Relaxed structures: Fm-3m HfC(100) on Fm-3m Cu(110)

5 cells of HfC(100) on 6 of Cu(110), with [031] along [001]; the film is strained by +3.4% and −2.5% in the plane and +0.1% along its normal. The learned potential PET-MAD placed the film on the substrate, for up to three pairs of terminations. DFT then relaxed up to 6 Å on each side of the interface, with the rest of the substrate held and the rest of the film rigid, and the same atoms of each slab alone.

The interface (25 C, 60 Cu and 25 Hf atoms), relaxed in r2SCAN+rVV10:
110
Lattice="0 7.1388 0 -7.5718 0 0 0 0 35.84" pbc="T T F"
Cu -6.306 1.783 6.706
Cu -3.782 1.783 6.706
Cu -1.258 1.783 6.706
Cu -6.306 5.352 6.706
Cu -3.782 5.352 6.706
Cu -1.258 5.352 6.706
Cu -7.568 3.568 7.841
Cu -5.044 3.568 7.841
Cu -2.52 3.568 7.841
Cu -7.568 7.137 7.841
Cu -5.044 7.137 7.841
Cu -2.52 7.137 7.841
Cu -6.305 1.785 9.138
Cu -3.781 1.785 9.138
Cu -1.257 1.785 9.138
Cu -6.305 5.354 9.138
Cu -3.781 5.354 9.138
Cu -1.257 5.354 9.138
Cu -7.57 0 10.373
Cu -5.046 0 10.373
Cu -2.523 0 10.373
Cu -7.57 3.569 10.373
Cu -5.046 3.569 10.373
Cu -2.523 3.569 10.373
Cu -6.31 1.785 11.611
Cu -3.786 1.785 11.611
Cu -1.262 1.785 11.611
Cu -6.31 5.354 11.611
Cu -3.786 5.354 11.611
Cu -1.262 5.354 11.611
Cu -7.571 0.012 12.901
Cu -7.568 3.566 12.874
Cu -5.05 3.572 12.913
Cu -2.532 3.57 12.87
Cu -5.052 7.135 12.887
Cu -2.53 7.134 12.897
Cu -3.803 1.74 14.122
Cu -1.266 1.766 14.106
Cu -6.315 5.395 14.128
Cu -1.263 5.376 14.085
Cu -6.324 1.76 14.176
Cu -3.778 5.386 14.182
Cu -2.618 3.513 15.316
Cu -7.502 3.598 15.336
Cu -5.055 3.587 15.408
Cu -5.073 7.137 15.44
Cu -2.497 0.051 15.531
Cu -0.041 7.119 15.557
Cu -1.168 1.981 16.527
Cu -1.384 5.15 16.454
Cu -6.301 1.734 16.718
Cu -3.873 1.771 16.651
Cu -6.301 5.359 16.657
Cu -3.79 5.496 16.733
Cu -2.659 3.599 17.839
Cu -5.003 3.656 17.845
Cu -7.414 3.493 17.947
Cu -5.146 7.118 18.035
Cu -2.281 0.864 18.151
Cu -0.404 6.152 18.187
C -3.657 4.208 19.835
C -6.735 2.862 19.911
C -2.159 1.37 20.041
Hf -4.399 2.081 20.016
Hf -5.969 4.99 20.037
C -5.185 7.109 20.005
Hf -7.449 0.736 20.075
Hf -1.393 3.533 20.122
C -0.638 5.697 20.06
Hf -2.922 6.334 20.062
C -7.448 0.696 22.277
Hf -2.164 1.386 22.319
C -4.432 2.112 22.254
Hf -6.684 2.831 22.324
C -1.406 3.536 22.297
Hf -3.685 4.24 22.333
C -5.932 4.961 22.265
Hf -0.641 5.685 22.323
C -2.925 6.372 22.27
Hf -5.183 7.105 22.31
Hf -7.457 0.68 24.607
C -2.157 1.394 24.607
Hf -4.428 2.108 24.607
C -6.7 2.821 24.607
Hf -1.4 3.535 24.607
C -3.671 4.249 24.607
Hf -5.943 4.963 24.607
C -0.642 5.677 24.607
Hf -2.914 6.391 24.607
C -5.186 7.105 24.607
C -7.459 0.679 26.936
Hf -2.156 1.393 26.883
C -4.43 2.107 26.936
Hf -6.699 2.821 26.883
C -1.401 3.535 26.936
Hf -3.67 4.249 26.883
C -5.944 4.963 26.936
Hf -0.642 5.677 26.883
C -2.916 6.39 26.936
Hf -5.185 7.104 26.883
Hf -7.458 0.68 29.138
Hf -4.429 2.108 29.138
Hf -1.4 3.535 29.138
Hf -5.943 4.963 29.138
Hf -2.915 6.391 29.138
C -2.158 1.394 29.214
C -6.701 2.821 29.214
C -3.672 4.249 29.214
C -0.644 5.677 29.214
C -5.187 7.105 29.214

The strained slab of Fm-3m HfC(100) alone (25 C and 25 Hf atoms), relaxed in r2SCAN+rVV10:
50
Lattice="0 7.1388 0 -7.5718 0 0 0 0 22.4" pbc="T T F"
C -2.162 1.397 6.604
C -6.705 2.825 6.604
C -3.676 4.253 6.604
C -0.647 5.68 6.604
C -5.191 7.108 6.604
Hf -7.462 0.683 6.652
Hf -4.433 2.111 6.652
Hf -1.404 3.539 6.652
Hf -5.947 4.966 6.652
Hf -2.919 6.394 6.652
C -7.462 0.683 8.879
Hf -2.162 1.397 8.898
C -4.433 2.111 8.879
Hf -6.705 2.825 8.898
C -1.404 3.539 8.879
Hf -3.676 4.253 8.898
C -5.948 4.966 8.879
Hf -0.647 5.68 8.898
C -2.919 6.394 8.879
Hf -5.19 7.108 8.898
Hf -7.462 0.683 11.201
C -2.162 1.397 11.201
Hf -4.433 2.111 11.201
C -6.705 2.825 11.201
Hf -1.404 3.539 11.201
C -3.676 4.253 11.201
Hf -5.947 4.966 11.201
C -0.647 5.68 11.201
Hf -2.919 6.394 11.201
C -5.19 7.108 11.201
C -7.463 0.683 13.529
Hf -2.161 1.397 13.477
C -4.434 2.11 13.529
Hf -6.704 2.824 13.477
C -1.406 3.538 13.529
Hf -3.675 4.252 13.477
C -5.949 4.966 13.529
Hf -0.646 5.68 13.477
C -2.92 6.394 13.529
Hf -5.189 7.108 13.477
Hf -7.462 0.683 15.731
Hf -4.434 2.111 15.731
Hf -1.405 3.539 15.731
Hf -5.948 4.966 15.731
Hf -2.919 6.394 15.731
C -2.163 1.397 15.808
C -6.706 2.825 15.808
C -3.677 4.252 15.808
C -0.648 5.68 15.808
C -5.191 7.108 15.808
